Relaxed point defects in Ba3TiZr2O9 (P-3m1)

Each is one defect in a periodic cell, named by the atoms that it adds and removes. Nearby atoms may have rearranged, and its site needn't be the most stable one. Unless it was free, the lattice is the bulk crystal's, which may come from another functional.

One O vacancy (Ba18O53Ti6Zr12, charge +2), relaxed in r2SCAN:
89
Lattice="8.7617 5.0586 0 0 10.1171 0 0 0 14.3209" pbc="T T T"
O 5.843 5.053 0.014
O 1.463 7.588 0.015
O 2.925 10.126 0.003
O 4.373 12.638 0.004
O 7.225 7.668 0.119
O 8.656 10.139 0.116
Zr 0.142 3.289 1.12
Zr 2.943 8.438 1.224
Zr 5.846 13.468 1.224
Ba 2.915 1.689 2.406
O 4.31 4.201 2.434
O 2.924 6.689 2.437
Ba 5.805 6.659 2.395
Ba 0.055 6.817 2.395
O 1.436 9.34 2.434
O 4.558 9.279 2.399
O 5.923 11.644 2.399
O 7.351 14.355 2.437
O 1.394 4.258 2.464
O 8.691 6.777 2.465
Ti 2.912 5.068 3.604
Ti 8.749 5.061 3.603
Ti 5.689 10.206 3.707
O 5.943 8.478 4.595
O 7.311 10.843 4.593
O 1.418 0.822 4.717
O 2.915 3.418 4.717
O 1.522 5.881 4.735
O 4.332 5.871 4.712
O 7.35 5.857 4.735
O 0 8.486 4.712
O 4.416 10.942 4.743
Ba 0.033 3.353 4.802
Ba 5.837 3.426 4.766
Ba 2.873 8.408 4.766
Zr 5.847 6.762 5.922
Zr 8.75 11.79 5.922
Zr 2.864 1.719 5.976
O 5.831 5.072 7.146
O 1.442 7.588 7.146
O 4.373 7.626 7.106
O 7.262 12.631 7.106
O 1.434 2.543 7.153
O 4.365 2.534 7.156
Ba 8.741 5.048 7.174
Ba 2.92 5.081 7.175
O 7.288 7.603 7.155
O 2.909 10.127 7.154
Ba 5.836 10.12 7.221
O 8.741 10.12 7.155
Zr 5.834 3.377 8.393
Zr 2.914 8.434 8.393
Zr 8.749 8.438 8.408
O 1.5 4.243 9.599
O 4.33 4.242 9.59
O 7.348 4.242 9.593
O 2.919 6.69 9.593
Ba 5.837 6.737 9.57
O 8.757 6.694 9.599
Ba 0.004 6.752 9.57
O 1.411 9.303 9.59
O 4.434 9.297 9.584
O 7.251 9.302 9.592
O 5.848 11.744 9.585
Ba 2.922 11.803 9.561
Ti 2.93 5.049 10.739
Ti 0.013 10.114 10.739
Ti 5.86 10.107 10.722
Ba 0.009 3.368 11.871
O 2.933 3.415 11.879
O 1.51 5.842 11.921
O 4.35 5.871 11.889
O 7.378 5.888 11.922
Ba 2.923 8.403 11.905
O 0.01 8.471 11.889
O 5.858 8.48 11.884
O 1.43 10.927 11.878
O 4.448 10.922 11.88
O 7.267 10.92 11.882
Ba 5.866 13.501 11.905
Zr 2.974 11.772 13.028
Zr 0.002 6.734 13.089
Zr 5.851 6.748 13.088
Ba 5.822 10.128 14.241
O 1.475 2.517 14.286
Ba 2.967 5.081 14.304
O 4.359 7.575 14.302
Ba 0.004 10.063 14.303
O 7.299 12.667 14.303

One Ba vacancy (Ba17O54Ti6Zr12, charge -2), loosely relaxed in r2SCAN:
89
Lattice="8.7617 5.0586 0 0 10.1171 0 0 0 14.3209" pbc="T T T"
Ba 2.92 5.058 0.002
Zr 0.003 3.318 1.195
Zr 2.872 8.458 1.198
Zr 5.892 13.516 1.2
O 1.499 4.246 2.435
O 4.335 4.229 2.433
O 2.933 6.692 2.435
Ba 5.844 6.742 2.379
Ba 0.003 6.75 2.38
O 4.431 9.283 2.435
O 7.266 9.304 2.434
O 5.834 11.748 2.433
Ba 2.921 11.802 2.378
O 0.004 1.668 2.506
O 1.449 9.28 2.507
O 7.319 14.337 2.506
Ti 2.924 5.058 3.543
Ti 8.761 5.063 3.507
Ti 5.845 10.116 3.544
Ba 0.002 3.371 4.747
O 2.922 3.421 4.718
O 1.51 5.87 4.716
O 4.338 5.871 4.717
O 7.348 5.873 4.741
Ba 2.92 8.427 4.748
O 0.001 8.474 4.742
O 5.844 8.479 4.717
O 1.421 10.933 4.742
O 4.43 10.926 4.717
O 7.257 10.929 4.717
Ba 5.843 13.486 4.742
Zr 0.004 6.749 5.907
Zr 5.845 6.742 5.907
Zr 2.921 11.8 5.907
O 1.467 2.53 7.16
O 0.002 5.053 7.155
Ba 2.92 5.057 7.155
O 5.834 5.054 7.154
O 1.467 7.574 7.16
O 4.385 7.582 7.158
O 7.301 7.586 7.159
Ba 0.004 10.108 7.154
O 2.932 10.114 7.157
Ba 5.845 10.113 7.157
O 4.384 12.641 7.158
O 7.298 12.633 7.157
Zr 0.001 3.37 8.405
Zr 2.92 8.429 8.405
Zr 5.848 13.489 8.407
O 0.005 1.633 9.573
O 1.509 4.236 9.597
O 4.337 4.24 9.594
Ba 0.001 6.742 9.567
O 2.922 6.687 9.597
Ba 5.842 6.744 9.573
O 1.42 9.297 9.574
O 4.426 9.297 9.595
O 7.256 9.295 9.595
O 5.845 11.744 9.596
Ba 2.928 11.803 9.568
O 7.345 14.354 9.57
Ti 2.923 5.056 10.77
Ti 0.006 10.119 10.807
Ti 5.843 10.115 10.77
O 7.319 5.891 11.809
O 0.004 8.443 11.807
O 1.45 10.949 11.807
Ba 0 3.371 11.936
O 2.934 3.418 11.882
O 1.504 5.864 11.88
O 4.335 5.88 11.881
Ba 2.926 8.43 11.935
O 5.832 8.477 11.88
O 4.433 10.941 11.879
O 7.264 10.921 11.88
Ba 5.852 13.491 11.928
Zr 5.892 6.717 13.117
Zr 0.001 6.8 13.114
Zr 2.877 11.774 13.12
O 1.508 2.605 14.315
O 0.001 5.057 14.317
O 5.748 5.053 14.314
O 1.508 7.502 14.316
O 4.381 7.583 14.317
O 7.256 7.669 14.317
O 3.017 10.113 14.317
Ba 5.84 10.112 14.319
O 4.386 12.645 14.315
O 7.257 12.566 14.315

One Zr vacancy (Ba18O54Ti6Zr11, charge -4), loosely relaxed in r2SCAN:
89
Lattice="8.7617 5.0586 0 0 10.1171 0 0 0 14.3209" pbc="T T T"
Ba 0.004 0.212 0.088
Ba 2.734 4.952 0.085
Ba 6.03 10.014 0.088
Zr 5.84 3.373 1.238
Zr 2.92 8.433 1.238
Ba 2.745 1.788 2.332
Ba 6.009 6.845 2.34
Ba 8.759 11.608 2.329
O 4.381 9.321 2.449
O 1.644 4.325 2.541
O 4.384 4.265 2.451
O 8.756 6.532 2.543
O 2.961 6.726 2.45
O 1.423 9.253 2.452
O 7.119 9.381 2.546
O 5.799 11.783 2.451
O 7.341 14.305 2.451
Ti 2.941 5.072 3.555
Ti 0 10.094 3.554
Ti 5.821 10.13 3.553
Ba 8.761 8.431 4.521
O 2.951 3.434 4.765
Ba 5.841 3.374 4.752
O 7.341 5.843 4.77
O 1.527 5.896 4.767
O 4.368 5.898 4.777
O 0.002 8.445 4.778
Ba 2.924 8.431 4.751
O 5.813 8.494 4.768
O 1.423 10.906 4.765
O 4.395 10.953 4.78
O 7.235 10.959 4.766
Zr 2.911 1.694 5.904
Zr -0.001 6.735 5.906
Zr 5.85 6.751 5.903
Ba 2.921 5.061 7.144
Ba 0 10.114 7.146
Ba 5.839 10.121 7.144
O 1.46 2.531 7.182
O 4.376 2.53 7.179
O 5.84 5.066 7.18
O 1.457 7.585 7.178
O 4.387 7.588 7.179
O 7.299 7.588 7.184
O 2.917 10.124 7.178
O 8.759 10.119 7.183
O 7.305 12.646 7.178
Zr 5.841 3.374 8.396
Zr 2.92 8.432 8.395
Zr 8.761 8.432 8.408
O 0.002 1.63 9.583
Ba 2.914 1.692 9.558
O 1.509 4.245 9.582
O 4.335 4.241 9.576
O 7.345 4.244 9.576
O 2.92 6.695 9.576
Ba 5.846 6.75 9.564
O 1.417 9.302 9.577
O 4.425 9.301 9.576
O 7.251 9.304 9.585
O 5.844 11.754 9.577
Ba 8.76 11.798 9.557
Ti 0.001 0.017 10.758
Ti 2.906 5.051 10.758
Ti 5.854 10.111 10.758
O 2.948 3.418 11.846
O 1.513 5.905 11.846
O 4.302 5.857 11.828
O 7.329 5.856 11.849
O 0 8.521 11.827
O 1.436 10.912 11.849
O 4.457 10.919 11.827
O 7.248 10.962 11.849
Ba 5.842 3.374 11.925
Ba 2.923 8.43 11.926
O 5.812 8.479 11.85
Ba 0.002 3.373 12.129
Zr 5.807 6.726 13.097
Zr 0 6.783 13.101
Zr 2.952 11.787 13.101
O 1.572 2.464 14.213
O 0.003 5.19 14.217
O 7.185 7.521 14.219
O 5.806 5.033 14.304
O 1.465 7.638 14.302
O 4.339 7.571 14.302
O 2.958 10.093 14.304
O 4.419 12.634 14.304
O 7.293 12.691 14.301

One Ti vacancy (Ba18O54Ti5Zr12, charge -4), loosely relaxed in r2SCAN:
89
Lattice="8.7617 5.0586 0 0 10.1171 0 0 0 14.3209" pbc="T T T"
Ba 0 10.111 0.279
Zr 0 3.448 1.239
Zr 2.982 8.394 1.242
Zr 5.778 13.452 1.24
O 0.001 1.827 2.301
O 7.179 4.145 2.304
O 1.577 9.207 2.3
O 4.281 4.215 2.418
O 1.507 4.304 2.42
O 2.971 6.662 2.421
O 4.478 9.273 2.42
O 7.252 9.36 2.419
O 5.789 11.719 2.421
Ba 6.004 6.65 2.478
Ba 0.001 6.935 2.467
Ba 2.758 11.707 2.474
Ti 2.92 5.058 3.58
Ti 5.839 10.116 3.58
O 2.971 3.459 4.741
Ba 6.004 3.469 4.691
O 1.508 5.817 4.741
O 4.282 5.904 4.741
Ba 8.76 8.24 4.69
Ba 2.754 8.527 4.686
O 5.789 8.516 4.74
O 7.254 10.872 4.74
O 4.481 10.962 4.743
O 1.581 0.914 4.857
O 7.184 5.97 4.862
O 8.758 13.348 4.857
Zr 2.983 1.723 5.919
Zr 5.777 6.781 5.919
Zr 8.76 11.73 5.92
Ba 8.76 15.174 6.878
O 4.41 2.548 7.247
O 1.494 2.554 7.21
O 0.002 5.025 7.248
Ba 2.919 5.06 7.165
O 5.801 5.075 7.21
O 1.467 7.547 7.205
O 7.267 7.616 7.208
O 2.961 10.133 7.207
Ba 5.842 10.117 7.165
O 7.295 12.603 7.21
O 4.352 7.605 7.251
Zr 5.873 3.391 8.395
Zr 2.887 8.449 8.395
Zr 8.76 8.395 8.395
Ba 2.929 1.692 9.564
O 1.507 4.237 9.615
O 4.337 4.247 9.615
O 7.35 4.244 9.616
Ba -0.001 6.734 9.559
O 2.914 6.693 9.615
O 8.76 6.687 9.616
Ba 5.829 6.752 9.564
O 1.408 9.304 9.615
O 4.423 9.305 9.615
O 7.252 9.297 9.615
O 5.845 11.752 9.615
Ti -0.001 0 10.741
Ti 2.919 5.059 10.74
Ti 5.84 10.118 10.741
O 1.41 0.815 11.865
Ba 0 3.383 11.919
O 2.915 3.425 11.866
Ba 5.831 3.368 11.92
O 1.507 5.88 11.865
O 4.337 5.872 11.866
O 7.352 5.872 11.866
Ba 2.93 8.426 11.917
O 0 8.488 11.864
O 5.846 8.484 11.867
O 4.424 10.93 11.866
O 7.253 10.94 11.865
Zr 2.888 1.668 13.085
Zr 5.872 6.726 13.085
Zr 0 6.782 13.087
O 4.349 2.513 14.234
O 4.409 7.573 14.231
O 8.76 10.151 14.232
O 1.464 2.571 14.272
O 5.8 5.045 14.275
Ba 2.918 5.059 14.317
O 1.495 7.56 14.272
O 7.294 7.629 14.276
O 2.961 10.102 14.272
Ba 5.843 10.12 14.317
O 7.266 12.621 14.272

One Ti vacancy (Ba18O54Ti5Zr12, charge -3, atomic moments summing to 0.9 μB), loosely relaxed in r2SCAN:
89
Lattice="8.7617 5.0586 0 0 10.1171 0 0 0 14.3209" pbc="T T T"
Ba 0 0.004 0.258
Zr 5.777 3.339 1.232
Zr 2.983 8.395 1.233
Zr 8.758 8.503 1.23
O 0.004 1.811 2.318
O 1.564 9.214 2.312
O 7.196 14.269 2.316
O 4.287 4.217 2.42
O 1.505 4.298 2.42
O 2.966 6.666 2.421
O 4.472 9.275 2.422
O 7.253 9.353 2.42
O 5.794 11.723 2.42
Ba 2.77 1.601 2.466
Ba 5.987 6.659 2.464
Ba 8.76 11.976 2.475
Ti 2.919 5.057 3.58
Ti 5.841 10.118 3.58
Ba 0.001 3.199 4.694
O 2.967 3.453 4.74
O 1.509 5.823 4.743
O 4.289 5.902 4.739
Ba 2.772 8.514 4.691
O 5.794 8.51 4.738
O 7.254 10.878 4.742
O 4.473 10.958 4.741
Ba 5.992 13.575 4.691
O 1.567 0.908 4.843
O 7.195 5.963 4.847
O 8.757 13.367 4.846
Zr 0.002 6.672 5.928
Zr 5.779 6.781 5.928
Zr 2.984 11.838 5.93
Ba 8.76 5.064 6.901
O 1.49 2.552 7.202
O 0.003 5.034 7.235
Ba 2.921 5.056 7.167
O 5.806 5.072 7.199
O 1.466 7.551 7.2
O 4.357 7.601 7.235
O 7.27 7.615 7.199
O 2.957 10.13 7.199
Ba 5.84 10.117 7.167
O 7.298 12.609 7.203
O 4.406 12.659 7.232
Zr 5.871 3.392 8.399
Zr 2.889 8.449 8.399
Zr 8.76 8.394 8.398
Ba 2.93 1.692 9.56
O 1.505 4.238 9.611
O 4.337 4.245 9.61
O 7.35 4.244 9.612
Ba -0.001 6.734 9.566
O 2.916 6.693 9.61
O 8.76 6.689 9.613
Ba 5.828 6.751 9.559
O 1.41 9.303 9.613
O 4.423 9.303 9.611
O 7.254 9.297 9.61
O 5.843 11.752 9.61
Ti 2.919 5.058 10.74
Ti 8.761 5.059 10.741
Ti 5.84 10.118 10.74
O 1.411 0.816 11.867
Ba -0.001 3.385 11.921
O 2.918 3.424 11.87
Ba 5.831 3.366 11.918
O 1.508 5.878 11.872
O 4.338 5.874 11.87
O 7.349 5.874 11.866
Ba 2.93 8.424 11.919
O 0 8.489 11.869
O 5.843 8.483 11.87
O 4.423 10.931 11.87
O 7.253 10.937 11.871
Zr 2.888 1.668 13.084
Zr 5.871 6.727 13.083
Zr 0 6.782 13.081
O 4.356 2.517 14.248
O 4.401 7.576 14.245
O 8.758 10.146 14.249
O 1.464 2.569 14.278
O 5.804 5.045 14.281
Ba 2.921 5.057 14.315
O 1.487 7.563 14.284
O 7.293 7.626 14.282
O 2.955 10.103 14.281
Ba 5.839 10.116 14.314
O 7.271 12.624 14.28

One interstitial O atom (Ba18O55Ti6Zr12, charge -2), loosely relaxed in r2SCAN:
91
Lattice="8.7617 5.0586 0 0 10.1171 0 0 0 14.3209" pbc="T T T"
O 5.855 5.056 0.015
O 1.481 7.58 0.002
Ba 5.851 10.113 0.007
O 7.123 7.668 0.141
O 2.866 10.163 0.055
O 7.351 12.569 0.064
Ba 8.695 14.979 0.058
O 2.274 2.972 0.674
Zr 0.244 3.213 1.036
Zr 2.943 8.438 1.25
Zr 5.8 13.441 1.227
O 0.079 1.6 2.396
Ba 0.021 6.683 2.383
O 2.971 6.7 2.43
Ba 5.904 6.741 2.412
O 4.449 9.281 2.448
O 4.351 4.23 2.454
O 1.433 9.245 2.483
O 7.279 9.306 2.469
O 5.856 11.744 2.466
O 7.36 14.344 2.461
O 1.427 4.359 2.606
Ba 3.015 11.695 2.577
Ti 2.898 5.023 3.554
Ti 0.009 10.078 3.584
Ti 5.956 10.054 3.553
Ba 0.042 3.33 4.714
O 4.375 5.877 4.749
O 7.375 5.875 4.713
O 0 8.48 4.742
O 5.881 8.474 4.736
O 1.436 10.91 4.75
O 7.301 10.925 4.724
O 2.947 3.428 4.76
O 1.569 5.932 4.786
Ba 2.966 8.399 4.77
O 4.467 10.92 4.81
Ba 5.847 13.464 4.757
Zr 0.03 6.736 5.926
Zr 5.847 6.724 5.915
Zr 2.957 11.781 5.956
O 0.023 5.043 7.135
O 7.328 7.558 7.15
O 1.478 2.52 7.168
Ba 2.938 5.046 7.151
O 5.854 5.048 7.165
O 1.478 7.573 7.168
O 4.406 7.588 7.167
Ba 0.019 10.105 7.178
O 2.925 10.108 7.194
Ba 5.858 10.106 7.166
O 4.386 12.647 7.193
O 7.305 12.627 7.164
Zr 2.923 8.419 8.41
Zr 8.76 8.431 8.376
Zr 5.867 13.49 8.417
O 1.382 9.227 9.547
O 7.253 9.295 9.523
O 0.011 1.615 9.578
Ba 2.913 1.704 9.626
O 4.339 4.221 9.623
O 1.519 4.253 9.58
O 2.958 6.676 9.595
Ba 5.862 6.749 9.578
O 4.418 9.297 9.602
O 5.843 11.745 9.604
Ba 8.755 11.819 9.554
O 7.34 14.343 9.581
Ti 2.947 5.076 10.755
Ti 0.055 10.13 10.783
Ti 5.761 10.155 10.781
O 1.525 10.794 11.734
Ba 8.701 8.521 11.763
O 2.865 3.44 11.935
Ba 5.808 3.357 11.939
O 1.519 5.914 11.851
O 4.352 5.867 11.887
O 7.363 5.871 11.877
Ba 2.938 8.477 11.943
O 5.859 8.468 11.866
O 4.441 10.909 11.862
O 7.269 10.93 11.888
O 8.739 13.511 11.895
Zr 0.007 6.719 13.091
Zr 5.918 6.773 13.109
Zr 2.712 1.827 13.3
O 0.679 2.067 13.661
O 4.589 12.561 14.193
O 0.091 4.998 14.285
Ba 3.009 5.215 14.282
O 4.36 7.64 14.274

One interstitial O atom (Ba18O55Ti6Zr12, charge -1, atomic moments summing to 0.9 μB), relaxed in r2SCAN:
91
Lattice="8.7617 5.0586 0 0 10.1171 0 0 0 14.3209" pbc="T T T"
O 5.857 5.049 0.008
O 1.475 7.581 0.007
O 2.888 10.149 0.04
Ba 5.858 10.107 0.008
O 7.147 7.653 0.134
O 7.353 12.593 0.054
Ba 8.716 15.011 0.065
O 2.158 2.908 0.582
Zr 0.12 3.282 1.14
Zr 5.811 13.445 1.23
Zr 2.944 8.432 1.251
O 0.06 1.609 2.41
O 4.315 4.203 2.424
Ba 0.018 6.704 2.405
O 2.959 6.69 2.434
Ba 5.874 6.726 2.409
O 4.45 9.282 2.448
O 1.427 9.255 2.47
O 7.289 9.294 2.455
O 5.854 11.736 2.459
O 7.351 14.346 2.453
O 1.421 4.335 2.582
Ba 2.998 11.689 2.556
Ti 2.895 5.022 3.559
Ti 0.008 10.081 3.596
Ti 5.938 10.062 3.567
Ba 0.032 3.338 4.742
O 2.942 3.418 4.748
O 4.374 5.862 4.734
O 7.376 5.872 4.717
O 0.001 8.48 4.739
O 5.876 8.47 4.728
O 1.433 10.908 4.749
O 7.293 10.919 4.726
O 1.564 5.916 4.778
Ba 2.956 8.4 4.768
O 4.464 10.914 4.788
Ba 5.851 13.465 4.76
Zr 0.028 6.734 5.929
Zr 5.847 6.721 5.92
Zr 2.955 11.781 5.955
O 0.021 5.046 7.144
O 1.477 2.52 7.167
Ba 2.938 5.044 7.152
O 5.857 5.048 7.167
O 1.477 7.577 7.168
O 4.402 7.583 7.162
O 7.324 7.565 7.154
Ba 0.016 10.11 7.182
O 2.932 10.108 7.188
Ba 5.859 10.106 7.167
O 4.393 12.646 7.181
O 7.313 12.631 7.172
Zr 0 3.374 8.38
Zr 2.925 8.421 8.407
Zr 5.868 13.492 8.415
O 7.251 9.3 9.546
O 0.014 1.622 9.587
Ba 2.921 1.699 9.593
O 4.338 4.226 9.617
O 1.52 4.25 9.585
O 2.954 6.677 9.598
Ba 5.865 6.749 9.575
Ba -0.001 6.756 9.566
O 1.389 9.241 9.556
O 4.423 9.297 9.608
O 5.84 11.746 9.608
O 7.341 14.354 9.6
Ti 2.947 5.074 10.741
Ti 0.057 10.133 10.776
Ti 5.779 10.151 10.768
Ba 8.717 8.525 11.778
O 1.532 10.82 11.753
O 2.891 3.43 11.924
O 1.525 5.902 11.865
O 4.364 5.867 11.884
O 7.398 5.896 11.91
Ba 2.937 8.452 11.931
O 5.861 8.479 11.876
O 4.426 10.921 11.879
O 7.264 10.932 11.888
Ba 5.839 13.487 11.928
O 8.753 13.526 11.901
Zr 0.008 6.725 13.085
Zr 5.903 6.769 13.106
Zr 2.832 1.756 13.194
O 0.794 2.13 13.753
O 4.568 12.561 14.201
O 0.065 5.009 14.296
Ba 2.996 5.204 14.272
O 4.36 7.623 14.282

One interstitial Ba atom (Ba19O54Ti6Zr12, charge +2), relaxed in r2SCAN:
91
Lattice="8.7617 5.0586 0 0 10.1171 0 0 0 14.3209" pbc="T T T"
Ba 2.957 5.033 0.011
O 0.014 5.066 0.009
O 7.392 7.468 0.009
O 4.396 7.595 0.01
O 1.402 7.723 0.012
Ba 5.834 10.159 0.012
O 4.397 12.654 0.011
O 1.568 2.664 0.073
O 3.094 10.142 0.072
Ba 0.818 10.585 1.008
Zr 5.862 3.384 1.25
Zr 3.028 8.366 1.301
Zr 8.76 8.555 1.301
O 3.014 6.66 2.424
Ba 5.918 6.73 2.412
Ba 0.026 6.816 2.412
O 7.275 9.397 2.425
O 7.478 14.432 2.36
O 4.402 4.237 2.48
O 1.542 4.322 2.458
O 4.515 9.289 2.457
O 5.868 11.81 2.478
Ba 3.174 1.835 2.566
O 0.002 1.868 2.717
O 1.623 9.183 2.721
Ti 2.939 5.096 3.616
Ti 5.883 10.114 3.616
Ti 8.74 5.046 3.854
O 2.946 3.435 4.749
O 1.545 5.921 4.739
O 4.359 5.896 4.743
O 5.9 8.494 4.74
O 4.448 10.949 4.748
O 7.285 10.946 4.743
O 1.39 0.803 4.844
Ba 0.042 3.428 4.806
O 7.335 5.819 4.794
Ba 2.99 8.437 4.811
Ba 5.846 13.49 4.801
O 8.708 13.559 4.795
Zr 2.938 1.696 5.978
Zr 0.018 6.731 5.958
Zr 5.838 6.766 5.958
O 4.397 2.538 7.171
O 1.489 2.559 7.182
O 0.016 5.067 7.173
Ba 2.941 5.062 7.174
O 5.833 5.065 7.161
O 1.465 7.613 7.172
O 4.397 7.597 7.173
O 7.327 7.579 7.171
Ba 0.018 10.125 7.172
O 2.961 10.126 7.182
Ba 5.854 10.132 7.175
O 7.304 12.635 7.161
Zr 0.013 3.404 8.389
Zr 5.855 3.38 8.368
Zr 2.954 8.427 8.388
O 0.086 1.631 9.547
Ba 2.949 1.704 9.542
Ba 5.803 6.755 9.536
O 1.456 9.374 9.549
Ba 8.751 11.766 9.537
O 7.402 14.388 9.501
O 1.505 4.246 9.602
O 4.345 4.246 9.595
O 2.888 6.699 9.606
O 4.431 9.295 9.601
O 7.246 9.268 9.605
O 5.85 11.756 9.594
Ti 0.05 0.031 10.491
Ti 2.911 5.081 10.729
Ti 5.856 10.098 10.729
O 7.172 6.007 11.621
O 0.029 8.262 11.625
Ba 5.616 13.357 11.777
Ba 0.007 3.318 11.931
O 2.924 3.381 11.863
O 1.518 5.796 11.918
O 4.277 5.903 11.886
Ba 2.875 8.464 11.933
O 5.78 8.532 11.918
O 7.25 10.869 11.884
O 4.39 10.955 11.861
O 1.315 0.76 11.982
Zr 0.036 6.64 13.044
Zr 5.768 6.828 13.044
Zr 2.932 1.692 13.094
Ba 7.978 4.608 13.336
O 5.699 5.051 14.272
O 7.226 12.527 14.27

One interstitial Zr atom (Ba18O54Ti6Zr13, charge +4), loosely relaxed in r2SCAN:
91
Lattice="8.7617 5.0586 0 0 10.1171 0 0 0 14.3209" pbc="T T T"
O 1.468 2.434 0.075
O 4.439 7.553 0.101
O 7.391 12.691 0.078
O 6.191 5.07 0.205
O 7.466 7.278 0.203
Zr 2.904 8.442 1.168
Zr 0.019 3.508 1.266
Zr 5.731 13.402 1.265
Zr 7.928 5.543 1.387
O 0.923 9.581 2.026
Ba 2.884 1.685 2.409
O 4.235 4.282 2.355
O 7.166 9.365 2.356
Ba 8.741 11.828 2.414
O 1.447 4.268 2.476
O 2.787 6.811 2.475
O 4.258 9.353 2.477
O 5.786 11.787 2.474
Ba 5.513 6.93 2.556
O 7.093 4.368 2.685
O 8.522 6.849 2.691
Ti 2.889 5.04 3.638
Ti 5.84 10.156 3.641
Ti 0.026 10.101 3.959
O 2.92 3.418 4.705
O 4.341 5.868 4.726
O 0.113 8.437 4.688
O 5.853 8.481 4.724
O 1.509 10.861 4.688
O 7.261 10.938 4.706
Ba 5.778 3.364 4.823
O 1.516 5.843 4.77
Ba 2.97 8.404 4.836
Ba 8.737 8.493 4.821
O 4.455 10.942 4.771
O 7.453 5.814 4.958
Zr 0.011 6.707 5.982
Zr 5.837 6.746 6.008
Zr 2.959 11.812 5.984
O 1.431 2.52 7.117
O 4.37 7.595 7.147
O 7.298 12.677 7.117
O 4.373 2.542 7.184
Ba 2.933 5.054 7.197
O 5.796 5.069 7.204
O 1.469 7.572 7.175
O 7.27 7.62 7.203
Ba 0.027 10.101 7.233
O 2.933 10.116 7.174
Ba 5.847 10.111 7.197
O 8.747 10.117 7.183
Zr 5.837 3.372 8.39
Zr 2.95 8.415 8.406
Zr 8.759 8.437 8.39
O 0.011 1.599 9.532
O 1.423 9.293 9.539
Ba 2.97 11.791 9.55
O 7.384 14.368 9.531
O 1.556 4.207 9.595
O 4.382 4.219 9.647
Ba 0.03 6.706 9.553
O 2.975 6.674 9.627
Ba 5.84 6.744 9.591
O 4.469 9.26 9.626
O 7.297 9.269 9.646
O 5.896 11.726 9.596
Ti 0.008 10.114 10.52
Ti 2.913 5.013 10.727
Ti 5.876 10.146 10.725
O 0.03 8.343 11.712
O 1.553 10.98 11.711
Ba 0.028 3.346 11.886
O 2.947 3.435 11.901
O 1.532 5.813 11.876
O 7.406 5.842 11.854
Ba 3.074 8.345 11.851
O 4.494 10.944 11.876
O 7.26 10.904 11.902
Ba 5.881 13.479 11.885
O 4.419 5.829 12.016
O 5.922 8.434 12.014
Zr 2.978 1.724 13.037
Zr 8.756 11.736 13.035
Zr 5.905 6.709 13.085
Ba 0.443 9.866 13.523
O 1.523 7.534 14.218
O 2.999 10.09 14.219
O 4.426 2.573 14.263
Ba 2.914 5.072 14.312
Ba 5.823 10.115 14.31
O 8.746 10.058 14.264

One interstitial Ti atom (Ba18O54Ti7Zr12, charge +4), loosely relaxed in r2SCAN:
91
Lattice="8.7617 5.0586 0 0 10.1171 0 0 0 14.3209" pbc="T T T"
O 1.511 2.484 0.06
O 4.458 7.545 0.112
O 7.366 12.628 0.063
O 6.306 5.068 0.239
O 7.526 7.178 0.238
Zr 2.947 8.416 1.139
Zr 0.012 3.474 1.244
Zr 5.759 13.425 1.243
Ti 7.897 5.557 1.473
O 0.769 9.67 1.996
O 4.229 4.294 2.342
O 7.155 9.365 2.341
Ba 2.897 1.695 2.398
Ba 8.747 11.817 2.398
O 1.43 4.242 2.481
O 2.78 6.81 2.474
O 4.251 9.363 2.474
O 5.803 11.815 2.483
Ba 5.532 6.925 2.56
O 7.064 4.465 2.667
O 8.427 6.822 2.667
Ti 2.888 5.033 3.631
Ti 5.846 10.161 3.635
Ti 0.012 10.111 3.932
O 2.929 3.415 4.701
O 4.34 5.862 4.722
O 0.1 8.436 4.651
O 5.854 8.484 4.724
O 1.506 10.87 4.653
O 7.267 10.93 4.701
Ba 5.784 3.363 4.821
O 1.511 5.842 4.767
Ba 2.969 8.405 4.828
Ba 8.743 8.488 4.81
O 4.457 10.945 4.766
O 7.45 5.816 4.964
Zr 0.015 6.709 5.974
Zr 5.837 6.746 6.004
Zr 2.96 11.81 5.975
O 1.427 2.516 7.105
O 4.369 7.593 7.144
O 7.297 12.679 7.106
O 4.372 2.544 7.18
Ba 2.931 5.049 7.184
O 5.799 5.075 7.208
O 1.469 7.577 7.169
O 7.267 7.618 7.206
Ba 0.035 10.093 7.241
O 2.933 10.115 7.169
Ba 5.85 10.116 7.188
O 8.746 10.116 7.178
Zr 0 3.369 8.384
Zr 2.953 8.414 8.401
Zr 5.846 13.489 8.384
O 0.024 1.593 9.54
Ba 0.03 6.713 9.545
Ba 2.966 11.788 9.546
O 7.394 14.357 9.54
O 1.558 4.213 9.589
O 4.387 4.225 9.643
O 2.983 6.675 9.629
Ba 5.852 6.737 9.6
O 1.436 9.287 9.557
O 4.472 9.252 9.628
O 7.297 9.263 9.644
O 5.89 11.721 9.59
Ti 0.028 10.102 10.549
Ti 2.915 5.007 10.718
Ti 5.881 10.144 10.724
O 0.04 8.366 11.748
O 1.534 10.958 11.746
Ba 0.04 3.349 11.877
O 2.951 3.421 11.88
O 1.541 5.82 11.876
O 7.399 5.846 11.85
Ba 3.057 8.354 11.863
O 4.492 10.93 11.877
O 7.273 10.91 11.88
Ba 5.882 13.467 11.873
O 4.437 5.815 12.04
O 5.945 8.429 12.037
Zr 2.969 1.716 13.036
Zr 8.76 11.743 13.036
Zr 5.93 6.694 13.085
Ba 0.345 9.92 13.626
O 1.509 7.541 14.245
O 2.983 10.098 14.245
O 4.436 2.593 14.253
Ba 2.894 5.051 14.296
O 8.731 10.037 14.255
Ba 5.834 10.143 14.296
